Relaxed structures: CdCl2 on MgAl2Se4

In the stack, the two sheets are strained by up to about 3% to share a cell.

The stack (Al14Cd7Cl14Mg7Se28), relaxed in r2SCAN+rVV10:
70
Lattice="10.1845 0 0 -5.0923 8.8201 0 0 0 29.9484" pbc="T T F"
Se 0 0 6.995
Se 6.546 1.259 6.992
Se 2.91 2.521 6.992
Se -0.726 3.782 6.994
Se 5.821 5.04 6.992
Se 2.18 6.3 6.993
Se -1.454 7.558 6.994
Al 4.363 0.839 8.058
Al 0.728 2.101 8.055
Al 7.277 3.359 8.059
Al 3.637 4.622 8.059
Al 0 5.88 8.071
Al -3.637 7.139 8.055
Al 2.909 8.4 8.055
Se 4.36 0.857 10.341
Se 0.719 2.099 10.338
Se 7.262 3.348 10.341
Se 3.654 4.616 10.341
Se -3.633 7.148 10.338
Se 2.915 8.393 10.338
Se 0.001 5.88 10.354
Mg 0 0 11.787
Mg 6.552 1.229 11.789
Mg 2.88 2.531 11.789
Mg -0.752 3.761 11.786
Mg 5.845 5.061 11.791
Mg 2.212 6.289 11.787
Mg -1.459 7.592 11.787
Se 2.177 0.424 13.236
Se 8.73 1.672 13.234
Se 5.092 2.94 13.212
Se 1.438 4.205 13.235
Se -2.171 5.473 13.233
Se 4.372 6.724 13.237
Se 0.733 7.962 13.232
Al 2.183 0.414 15.519
Al 8.738 1.685 15.516
Al 5.089 2.941 15.494
Al 1.455 4.199 15.518
Al -2.186 5.461 15.515
Al 4.361 6.724 15.519
Al 0.731 7.978 15.514
Se 0.002 0.002 16.587
Se 6.552 1.267 16.556
Se 2.911 2.511 16.571
Se -0.73 3.787 16.585
Se 5.809 5.039 16.571
Se 2.184 6.299 16.589
Se -1.45 7.556 16.583
Cl 0.306 6.047 20.044
Cl 3.948 7.304 20.046
Cl 6.118 1.003 20.087
Cl -0.417 2.261 20.052
Cl 3.226 3.548 20.065
Cl 6.874 4.785 20.065
Cl -2.607 8.581 20.052
Cd 0.306 0.168 21.49
Cd 3.939 1.433 21.504
Cd 7.588 2.687 21.505
Cd 1.034 3.952 21.493
Cd 4.68 5.215 21.497
Cd -1.869 6.474 21.492
Cd 1.765 7.72 21.497
Cl 8.314 0.584 22.936
Cl 1.763 1.854 22.935
Cl 5.402 3.115 22.938
Cl -1.141 4.368 22.936
Cl 2.488 5.633 22.938
Cl 6.13 6.893 22.932
Cl -0.425 8.143 22.937
